Relaxed structures from a DFT study of randomly placed interstitial O atoms in CoSi2 (Fm-3m); 12.1 per 100 lattice sites

They can include metastable forms, forms that only their symmetry keeps from distorting, and reference structures, such as a clean host or a free molecule. Many lattices were held, and may come from another functional. Learned potentials proposed many of the starting structures, and made any amorphous part.

A periodic cell (69 Co, 25 O and 138 Si atoms), relaxed in PBEsol with the lattice free:
232
Lattice="5.5327 -8.1378 8.2699 -11.0658 -8.1386 -2.7576 8.2739 -8.1186 -10.9905" pbc="T T T"
Si -1.476 -14.916 -12.499
Co 2.213 -13.612 -11.102
Co -0.127 -16.274 -11.02
Co -2.814 -13.559 -11.044
Co 5.485 -10.888 -11.008
Si -1.456 -14.899 -9.928
Si 0.912 -12.314 -9.914
O 3.581 -13.529 -9.84
Si 1.287 -17.538 -9.661
Si -1.501 -12.161 -9.709
Si 6.979 -9.482 -9.657
Si -1.405 -17.532 -9.571
Si 1.223 -14.978 -9.608
Si -4.112 -14.924 -9.603
Si 6.951 -12.185 -9.471
O 1.848 -10.886 -9.52
Si 4.321 -15.024 -9.388
Si 4.437 -9.749 -9.42
Si 4.494 -12.2 -9.331
Co -0.012 -18.947 -8.26
Co 2.734 -16.265 -8.31
Co 0.026 -13.458 -8.26
Co 8.334 -10.672 -8.288
Co -2.778 -16.258 -8.209
O -1.563 -14.661 -8.234
Co -2.717 -10.909 -8.237
Co -5.345 -13.65 -8.075
Co 2.99 -10.879 -8.066
Co 5.6 -8.13 -8.115
Co 5.626 -13.583 -7.952
Si 1.254 -20.387 -7.163
Si -4.193 -12.09 -7.126
Si -4.096 -9.528 -6.955
Si 4.118 -20.263 -6.894
Si -1.356 -17.589 -6.854
Si 1.372 -17.558 -6.942
Si 4.085 -17.622 -6.919
Si 7.069 -14.951 -6.936
Si 1.338 -14.921 -6.902
Si 3.974 -12.606 -6.866
Si 1.349 -12.266 -6.866
Si 7.047 -12.11 -6.927
Si 7.083 -9.388 -6.913
Si 4.037 -9.286 -6.882
Si 4.055 -15.043 -6.824
Si -6.819 -12.189 -6.805
Si -1.335 -12.206 -6.834
Si -1.414 -9.577 -6.818
Si 1.384 -6.827 -6.815
Si -4.114 -14.967 -6.714
Si 1.365 -9.563 -6.695
Si -1.354 -14.925 -6.557
Si 9.524 -11.954 -6.639
Si 4.312 -6.96 -6.621
O 4.158 -10.946 -6.483
O 4.089 -5.281 -6.424
Co 2.72 -18.884 -5.558
Co 8.482 -13.518 -5.599
Co 5.898 -10.68 -5.589
O 1.29 -20.335 -5.473
Co 0.009 -16.287 -5.524
Co 5.494 -16.24 -5.509
Co 2.64 -13.641 -5.472
O -3.792 -12.106 -5.458
O -6.713 -9.765 -5.511
Co -2.785 -8.149 -5.5
Co -2.628 -13.683 -5.366
Co -5.355 -10.986 -5.433
Co -0.028 -10.957 -5.429
Co 2.861 -8.171 -5.367
Si 6.679 -14.54 -4.63
Si 6.56 -17.926 -4.466
Si 7.325 -11.865 -4.379
Si 4.016 -20.37 -4.227
Si 6.638 -20.378 -4.228
Si 3.948 -17.586 -4.215
O 9.856 -16.334 -4.194
Si 3.913 -15.063 -4.183
Si 12.395 -14.902 -4.209
O 6.043 -13.016 -4.226
Si -1.159 -9.548 -4.21
Si -9.789 -9.378 -4.185
Si 1.348 -7.091 -4.182
Si -1.3 -6.855 -4.22
Si -1.331 -17.585 -4.111
Si 1.329 -17.587 -4.12
Si -4.104 -14.961 -4.058
Si 1.265 -14.966 -4.088
Si 1.26 -12.296 -4.052
Si -6.8 -12.249 -4.071
Si 9.748 -12.143 -4.07
O 4.653 -10.994 -4.147
Si 1.457 -9.699 -4.111
Si 7.043 -9.382 -4.052
Si -4.135 -6.694 -4.111
O 1.438 -5.395 -4.097
Si -1.343 -14.956 -4.006
Si -1.345 -12.266 -3.97
Si -7.253 -9.168 -3.992
Si 4.285 -6.828 -3.978
Si 9.413 -14.704 -3.924
Si 3.735 -12.477 -3.886
O -2.829 -9.383 -3.921
Si 1.516 -20.157 -3.809
Si -4.084 -12.274 -3.769
Si -4.509 -9.652 -3.838
Si 4 -9.433 -3.789
Si 9.178 -17.849 -3.696
Co 7.48 -16.162 -3.513
Co 5.217 -18.975 -2.958
Co 0.021 -8.304 -2.912
Co -2.508 -5.406 -2.911
Co 2.639 -16.375 -2.769
Co 13.723 -16.226 -2.778
Co 10.957 -13.607 -2.774
Co -8.277 -10.79 -2.809
Co -5.621 -8.096 -2.76
Co 0.023 -18.981 -2.702
Co -2.718 -16.262 -2.726
Co 5.146 -13.823 -2.749
Co -5.473 -13.6 -2.719
Co -0.044 -13.621 -2.661
Co 8.395 -10.806 -2.712
Co 5.559 -8.21 -2.654
Co -2.778 -10.911 -2.582
Co 2.922 -5.428 -2.646
Co 2.562 -10.975 -2.544
Si 6.708 -17.617 -1.997
O 6.686 -13.547 -1.75
Si -3.942 -3.902 -1.677
Si 1.682 -3.769 -1.65
Si 7.613 -14.966 -1.613
Si -4 -6.954 -1.625
Si 1.679 -7.025 -1.566
Si -1.485 -6.918 -1.574
Si -1.469 -3.898 -1.574
Si -6.811 -12.165 -1.48
Si 4.321 -12.007 -1.511
Si -9.708 -9.429 -1.522
Si -7.18 -6.821 -1.503
Si 4.053 -17.742 -1.405
Si -1.362 -17.519 -1.407
O 9.772 -16.246 -1.381
Si 4.358 -15.257 -1.357
Si -4.104 -14.91 -1.384
O 2.731 -14.866 -1.382
Si -6.961 -9.458 -1.358
Si 1.291 -9.537 -1.413
Si 7.063 -9.402 -1.385
Si 1.396 -20.369 -1.32
Si 1.347 -17.666 -1.296
Si -1.502 -14.908 -1.303
Si 12.486 -14.937 -1.332
Si -4.157 -12.181 -1.261
Si -1.39 -12.201 -1.309
Si 1.176 -12.24 -1.258
Si 9.722 -12.11 -1.324
Si -4.188 -9.486 -1.277
Si -1.357 -9.506 -1.324
Si 4.135 -9.511 -1.289
Si 4.259 -6.791 -1.312
O -4.58 -5.405 -1.257
Si 1.029 -14.924 -1.246
Si 7.216 -12.018 -1.172
Si 10.02 -14.597 -1.098
O 0.123 -4.219 -1.074
O 0.108 -6.68 -1.006
O 7.051 -16.411 -0.831
Co -5.591 -10.71 -0.064
Co 5.738 -10.722 -0.085
Co -0.064 -16.387 0.009
Co -2.792 -13.517 0.025
O 3.96 -12.712 -0.012
Co 2.785 -8.169 -0.002
Co -2.773 -8.048 -0.044
Co 8.469 -13.638 0.141
Co -0.049 -10.806 0.066
Co 2.369 -13.692 0.187
Co 5.449 -16.373 0.253
Co -0.016 -5.436 0.398
Si 1.398 -9.495 1.065
Si 1.65 -4.21 1.072
Si -1.711 -17.397 1.211
Si -7.178 -12.096 1.213
Si -4.316 -14.845 1.297
Si 9.555 -11.831 1.272
Si 4.239 -9.474 1.307
Si -4.112 -9.443 1.324
Si -1.435 -9.425 1.332
Si 4.184 -6.815 1.315
Si 1.312 -12.227 1.446
Si -1.315 -12.124 1.437
Si 6.939 -12.138 1.355
Si 6.973 -9.427 1.378
Si 1.493 -6.803 1.447
Si 4.17 -15.014 1.505
Si -3.836 -12.229 1.466
O -5.512 -11.991 1.475
Si 4.395 -12.044 1.498
Si -1.425 -6.776 1.519
Si 1.521 -15.004 1.571
Si -1.777 -14.708 1.566
O -0.153 -15.18 1.653
Co 5.549 -8.094 2.649
Co 5.502 -13.552 2.707
Co 2.885 -10.905 2.663
Co -2.783 -10.786 2.722
O 1.342 -9.597 2.745
Co -0.024 -8.133 2.739
Co 2.969 -5.48 2.658
O 1.71 -3.818 2.719
Co -3.029 -16.043 2.762
Co -5.565 -13.542 2.77
Co 8.312 -10.796 2.754
Co -0.099 -13.471 2.914
Si 6.9 -11.851 4.038
Si 4.186 -9.432 4.008
Si -4.341 -14.836 4.135
Si 1.461 -12.252 4.074
Si -1.484 -12.166 4.132
Si 4.206 -12.093 4.06
Si -1.422 -9.475 4.058
Si 6.865 -9.285 4.068
Si 1.508 -6.764 4.066
Si 4.176 -6.79 4.069
Si -1.53 -14.816 4.184
Si 1.443 -9.568 4.435
Co 5.578 -10.673 5.323
Co 2.909 -8.166 5.346
Co -2.945 -13.547 5.42
Co -0.012 -10.896 5.472
Si 4.168 -9.489 6.82

A periodic cell (69 Co, 25 O and 138 Si atoms), relaxed in PBEsol with the lattice free:
232
Lattice="8.2607 8.376 -5.5692 -10.9274 8.2414 -2.8565 0.0627 8.0982 13.5991" pbc="T T T"
Co -2.665 16.379 -8.172
Si -1.065 15.252 -6.94
Co -2.728 14.288 -5.777
Co -0.001 11.788 -5.563
Si -1.382 17.686 -4.545
Si 4.376 12.516 -4.367
Si -1.685 12.635 -4.394
Si -1.203 15.204 -4.368
O 0.011 10.321 -4.29
Si 1.765 12.535 -4.304
Si -4.195 15.267 -4.289
Si 6.614 7.061 -4.222
Si 6.97 9.76 -4.22
Si -4.081 12.687 -4.244
Si 4.007 6.917 -4.082
Si -4.262 9.629 -4.066
Si 4.51 9.964 -4.131
Si -6.919 12.365 -4.117
Si -6.84 9.546 -4.042
Si 1.531 9.541 -4.002
Si -1.55 9.646 -4.049
Co 0.015 13.662 -3.266
Co -2.943 11.159 -3.05
Co -2.654 16.575 -3.108
Co 2.958 11.066 -2.979
Co -5.464 13.79 -2.93
Co 5.451 8.377 -2.844
Co -8.266 10.979 -2.795
Co 2.788 5.488 -2.7
Co 0.139 8.225 -2.573
Co -5.47 8.285 -2.65
Si 1.341 15.289 -1.997
Si -1.182 17.891 -1.985
Si 4.468 12.26 -1.861
Si 1.458 12.403 -1.815
Si -1.444 12.604 -1.823
Si -1.294 15.132 -1.815
Si -4.063 17.856 -1.75
Si -3.984 15.126 -1.653
Si -1.557 9.479 -1.627
Si -1.192 4.312 -1.469
Si 4.163 6.921 -1.469
Si 1.667 9.633 -1.483
Si 4.19 9.658 -1.466
Si 6.871 9.715 -1.543
Si -6.807 12.399 -1.532
Si -4.129 12.435 -1.499
Si 1.424 4.168 -1.366
Si -3.738 4.369 -1.362
Si -6.657 6.841 -1.354
Si -4.006 6.964 -1.415
Si -9.54 9.548 -1.447
Si -6.825 9.71 -1.425
Si -4.098 9.735 -1.45
O -0.904 11.032 -1.442
Si 1.5 6.87 -1.336
Si -1.229 6.919 -1.239
O 2.061 13.931 -1.243
Co 0.224 16.635 -0.732
Co -2.731 19.174 -0.367
Co -2.611 13.753 -0.253
Co -5.329 16.468 -0.331
O -1.535 17.537 -0.315
Co 0.555 11.128 -0.23
Co 5.611 11.053 -0.161
O 4.084 12.524 -0.229
Co -2.432 2.897 -0.145
Co -5.204 5.495 -0.073
Co -8.052 8.249 -0.083
Co -2.708 8.338 -0.095
Co 2.894 8.27 -0.09
Co -5.447 11.089 -0.132
Co 0.117 5.576 0.009
Co 3.126 14.123 0.358
O 0.145 15.459 0.748
Si 1.175 18.188 0.778
O -0.894 10.928 0.953
O -9.395 10.994 1.082
Si -6.683 15.059 1.078
Si -4.041 15.104 1.076
Si -4.06 17.736 1.089
Si -3.986 20.304 1.114
Si -1.492 20.596 1.054
Si -6.686 6.832 1.164
Si -6.713 9.617 1.226
Si 1.55 9.602 1.221
Si 4.268 9.633 1.151
Si -4.129 9.683 1.192
Si -4.099 12.409 1.22
Si 7.001 12.379 1.219
Si -6.735 12.471 1.206
Si -1.187 4.167 1.319
Si 1.396 4.188 1.328
Si -3.96 6.898 1.259
Si -1.344 6.852 1.284
Si 1.497 6.929 1.275
Si 4.153 6.869 1.29
Si 1.592 12.318 1.305
Si -9.381 12.686 1.274
Si -1.371 14.858 1.27
Si -1.513 17.99 1.316
Si -1.601 12.404 1.408
Si -1.598 9.474 1.488
Si 4.319 12.464 1.518
Si 1.398 14.677 1.552
Si 4.6 15.043 1.591
Co -3.037 22.043 2.138
O 1.466 17.398 2.285
Co -2.559 16.398 2.356
Co -0.2 19.291 2.413
Co -0.003 8.26 2.496
Co 2.881 11.025 2.534
Co -0.018 2.709 2.636
Co -2.632 5.459 2.64
Co -5.351 8.217 2.573
Co -8.055 11.083 2.582
Co -5.397 13.848 2.586
Co 2.759 15.947 2.632
Co -5.279 19.108 2.622
Co 2.78 5.52 2.661
Co -0.055 13.42 2.706
Co -2.941 10.959 2.755
Co 5.826 13.669 2.868
O -1.634 21.993 3.412
O -8.156 15.306 3.541
Si 3.947 9.232 3.57
Si -3.688 18.025 3.623
Si -4.117 20.697 3.742
Si -3.896 6.911 3.827
Si 1.294 9.63 3.784
Si -6.759 9.723 3.808
Si -3.858 15 3.785
Si -1.354 14.955 3.775
Si 1.285 6.92 3.858
Si -4.334 9.727 3.88
Si -6.838 12.427 3.912
Si -1.245 17.737 3.857
Si -1.266 4.104 4.031
Si -1.227 6.795 3.997
Si -1.403 9.495 3.989
Si -1.498 12.225 4.022
Si 1.428 12.221 3.957
Si -9.524 12.251 3.997
Si -4.186 12.411 3.999
Si 1.383 14.787 4.01
Si 1.496 17.482 4.028
Si -1.144 20.498 4.031
Si 4.291 12.497 4.1
Si 4.216 15.044 4.126
O 4.122 10.785 4.221
Si -6.664 14.863 4.25
Si -6.466 17.956 4.157
Si 1.189 20.107 4.307
O -4.121 16.584 4.457
Co 2.633 8.248 4.954
Co -0.057 16.25 5.148
Co -2.729 19.514 5.055
Co -0.021 10.92 5.25
Co 2.809 13.542 5.332
Co -2.732 13.738 5.29
Co 5.568 16.575 5.293
Co 2.724 18.812 5.317
Co 0.083 5.404 5.445
O -3.989 9.111 5.443
Co -5.596 11.227 5.407
Co -2.549 7.893 5.453
Co 0.36 21.796 5.543
Co -8.224 13.488 5.572
Co -5.668 16.413 5.588
Si -3.86 20.986 6.326
Si -1.2 14.833 6.357
O -2.945 18.246 6.397
Si 1.141 9.465 6.465
O 2.853 9.674 6.475
Si 1.426 14.958 6.525
Si -1.275 12.308 6.598
Si 1.293 12.321 6.604
Si -4.046 12.533 6.635
Si -1.478 17.388 6.631
Si 1.416 17.531 6.571
Si -6.881 18.006 6.595
Si 4.467 18.087 6.589
Si -1.414 20.871 6.615
Si -1.375 9.573 6.721
Si 4.272 12.408 6.711
Si -9.614 15.042 6.701
Si 4.099 15.041 6.654
Si 6.818 15.127 6.711
Si -1.223 6.735 6.816
Si -4.139 10.14 6.753
Si -6.813 12.328 6.846
Si -6.832 14.934 6.839
Si -4.101 15.056 6.767
O -0.112 18.397 6.838
Si 1.833 20.509 6.769
Si 1.275 6.581 7.027
Si -4.323 17.472 7.099
O -8.437 17.57 7.165
O -4.33 20.23 7.774
O -4.275 8.959 7.948
Co 2.76 11.172 7.893
Co 0.077 8.264 8.04
Co -2.597 11.147 8.013
Co 0.193 13.693 8.023
O -1.345 14.942 8.048
O 3.975 17.368 8.041
Co 5.436 13.766 8.069
Co 2.521 16.171 8.056
Co -5.688 18.958 8.112
Co -5.259 13.775 8.177
Co -2.733 16.376 8.296
Co -8.137 16.111 8.367
O -6.213 12.112 8.47
Si 1.202 9.907 9.061
Si -3.65 12.636 9.298
Si -1.291 7.078 9.436
Si -1.362 9.688 9.397
Si 4.074 12.322 9.396
Si 1.498 12.404 9.382
Si -1.186 12.455 9.446
Si -3.89 9.603 9.506
Si -6.689 14.913 9.65
Si 1.466 14.962 9.619
Si -4.051 15.079 9.618
Si -1.163 15.183 9.739
Si -9.269 14.955 9.792
Si -9.326 17.462 9.75
Co 0.086 11.134 10.614
O -4.407 12.011 10.706
Co -2.438 13.865 10.854
O 0.245 9.559 11.657
Si -1.296 9.261 12.372

A periodic cell (69 Co, 25 O and 138 Si atoms), relaxed in PBEsol with the lattice free:
232
Lattice="10.9692 -2.7554 8.2667 2.8234 13.6679 -0.1444 -5.5132 2.5627 13.7526" pbc="T T T"
Si 1.711 4.427 1.119
Si 4.091 12.174 1.245
Si 1.35 6.82 1.465
Si 1.004 0.989 1.566
Si 1.53 9.437 1.595
O 1.397 3.377 2.423
Co 2.622 0.025 2.715
Co 2.829 10.881 2.714
Co -0.231 2.503 2.802
Co 2.862 5.574 2.84
Si 6.889 9.563 3.842
Si 4.384 9.753 3.838
Si 6.814 12.34 3.86
Si 4.436 6.608 3.958
Si 1.691 7.008 4.04
Si 1.422 12.261 3.981
Si 4.19 12.327 3.99
Si 3.966 1.355 4.089
Si 1.457 4.021 4.076
Si 1.449 9.612 4.108
Si -1.384 1.207 4.188
Si 1.303 1.29 4.214
Si 4.093 4.061 4.184
O 0.018 6.901 4.245
Si 6.811 6.891 4.184
Si 6.685 3.993 4.336
O 4.107 8.203 4.473
Co -0.418 5.132 5.259
Co 8.286 8.17 5.304
Co 5.565 10.943 5.255
Co 2.888 13.574 5.346
Co 5.439 -0.003 5.447
Co 0.044 10.893 5.415
Co 2.682 2.709 5.479
Co 8.255 2.762 5.556
Co 5.395 5.43 5.611
Co 2.659 8.178 5.689
O 1.083 5.374 6.38
Si 9.843 9.344 6.41
Si 6.684 9.22 6.496
Si 1.71 11.934 6.54
Si 1.077 9.239 6.637
O 7.15 10.855 6.61
Si -1.527 6.609 6.732
Si 4.308 12.302 6.735
Si 6.849 1.357 6.845
Si 4.111 1.451 6.812
Si 6.893 6.72 6.817
Si 9.553 6.758 6.819
Si 4.17 9.635 6.811
Si 7.023 12.569 6.808
O 1.355 13.556 6.837
Si 6.904 -1.271 6.865
Si 1.404 1.318 6.861
Si 9.679 1.365 6.939
Si 9.623 4.03 6.918
Si 4.097 4.092 6.916
Si 6.872 4.094 6.871
Si -1.194 1.545 6.996
Si -1.395 4.025 6.957
Si 4.12 6.766 6.981
Si 1.601 3.906 7.119
Si 1.587 6.842 7.104
O 12.542 6.922 8.13
Co -0.246 7.897 8.121
Co 11.019 8.146 8.132
Co 5.6 8.192 8.121
O 9.53 9.435 8.08
O 1.54 9.891 8.128
Co 8.331 0.015 8.189
Co 2.777 0.061 8.218
Co 5.481 2.723 8.175
Co 8.279 5.479 8.151
Co 13.553 10.622 8.167
Co 3.005 11.119 8.179
Co 8.28 11.11 8.245
Co 0.087 2.697 8.33
Co 11.019 2.692 8.277
Co -0.01 13.566 8.31
Co 2.889 5.43 8.455
Si 9.836 12.056 9.35
Si 7 1.676 9.362
Si 4.088 1.421 9.533
Si 9.629 1.395 9.541
Si 9.636 4.146 9.538
Si 6.831 4.232 9.463
Si 6.895 6.826 9.532
Si 4.198 9.518 9.472
Si 6.884 9.564 9.509
Si -1.171 12.071 9.528
Si 6.862 12.315 9.482
Si 4.244 12.45 9.451
Si 9.523 -1.514 9.622
Si -1.38 3.987 9.648
Si 1.46 4.058 9.641
Si 1.332 6.715 9.582
Si 9.63 6.761 9.593
Si 4.28 6.865 9.551
Si 1.501 12.31 9.587
Si -1.393 1.356 9.722
Si 1.423 1.391 9.683
Si 4.196 4.013 9.653
Si -1.387 6.633 9.679
Si 1.356 9.282 9.678
Si 12.343 9.435 9.681
O 6.855 0.039 9.816
Si -1.086 9.225 9.831
Si 9.559 9.483 9.789
Co 8.171 2.881 10.743
Co 2.789 8.115 10.814
Co 5.47 10.947 10.769
Co 0.053 5.415 10.919
Co 5.526 5.451 10.88
Co 10.992 5.518 10.948
Co 8.24 8.14 10.878
Co 0.264 10.779 10.867
Co 10.943 10.853 10.89
Co 2.836 13.797 10.863
Co 5.305 -0.023 11.02
Co -2.675 8.106 11.01
Co -2.829 2.671 11.102
Co 2.79 2.752 11.079
Si 9.42 1.305 12.011
Si 6.621 1.644 12.014
Si 9.397 12.032 11.987
Si -1.239 12.366 11.992
Si 3.998 1.267 12.105
Si 4.174 9.529 12.074
Si 6.825 9.55 12.069
Si 6.91 12.203 12.106
Si 4.476 12.387 12.075
Si 1.741 4.333 12.2
Si 4.181 6.84 12.186
Si 6.903 6.791 12.199
Si 9.297 3.898 12.339
Si -1.607 4.072 12.324
Si 4.282 4.14 12.35
Si 6.793 4.113 12.261
Si -4.042 6.73 12.33
Si -1.293 6.727 12.298
Si 1.46 6.844 12.266
Si 9.536 6.797 12.25
Si -1.216 9.272 12.281
Si 1.442 9.429 12.303
Si 9.626 9.419 12.305
Si 1.167 12.186 12.268
Si -1.413 14.882 12.259
Si 1.279 14.942 12.275
O 7.913 0.617 12.45
Si 1.415 1.359 12.387
Si -4.41 3.744 12.376
O -1.828 10.856 12.449
O 2.83 12.382 12.389
O 0.1 3.95 12.48
Co 5.539 8.315 13.4
Co 8.073 10.841 13.427
Co 8.203 5.351 13.577
Co 2.761 10.783 13.628
Co -0.079 13.479 13.576
Co 5.511 13.506 13.612
Co 5.583 2.704 13.736
Co -2.505 5.553 13.703
Co 2.885 5.643 13.677
Co 0.037 8.07 13.668
O 9.597 12.11 13.682
O 4.179 1.199 13.781
Co -0.079 2.491 13.858
O -4.029 4.406 13.923
Co -2.797 10.569 14.016
Co 8.332 -0.172 14.119
Si 3.999 9.357 14.649
Si 6.572 9.823 14.728
Si 9.658 6.569 14.816
Si 1.427 9.407 14.85
O 5.917 7.185 14.901
O 8.22 9.5 14.945
Si 1.28 12.099 14.892
Si 4.16 12.194 14.924
Si 1.245 14.936 14.913
O 2.727 4.11 15.047
Si 1.156 6.514 14.956
Si 1.25 1.13 15.101
Si 6.966 3.833 15.063
Si -1.305 9.34 15.109
Si -1.299 12.069 15.088
Si 6.823 12.257 15.075
Si -1.517 3.988 15.179
Si 4.467 6.349 15.238
Si -1.302 6.762 15.161
Si 6.883 1.265 15.28
Si 4.392 3.762 15.305
Si 1.066 3.715 15.357
Si 7.222 6.204 15.402
Si 9.829 9.116 15.366
Si 9.869 12.345 15.369
Si 4.158 1.206 15.478
Co 2.845 7.661 15.759
Co 2.538 13.5 16.105
Co 0.221 10.65 16.26
O 4.008 9.199 16.366
Co 5.522 10.893 16.403
Co 2.64 2.322 16.547
Co -0.025 5.288 16.538
Co 5.476 -0.16 16.56
Co 8.254 2.598 16.584
Co 8.74 7.442 16.606
Co 5.641 5.009 16.66
O 7.081 8.049 17.237
O 1.911 7.944 17.384
Si 3.813 11.97 17.406
Si 0.973 1.324 17.626
Si 6.784 9.644 17.72
O 2.74 3.802 17.83
Si 6.96 12.206 17.759
Si 6.858 1.208 17.912
Si 4.224 6.492 17.889
Si 9.641 12.153 17.887
Si 1.05 4.004 17.98
Si 6.781 6.475 17.998
Si 4.31 9.48 18.019
O 4.302 13.47 18.004
Si 4.167 1.159 18.065
Si 7.001 3.804 18.058
Si 4.419 3.917 18.106
Co 8.241 10.686 19.034
Co 5.381 7.956 19.29
Co 5.677 13.495 19.288
Co 5.511 2.521 19.386
Si 6.703 9.489 20.21
Si 6.906 12.033 20.377
Si 6.799 6.57 20.646
Si 4.091 1.153 20.726
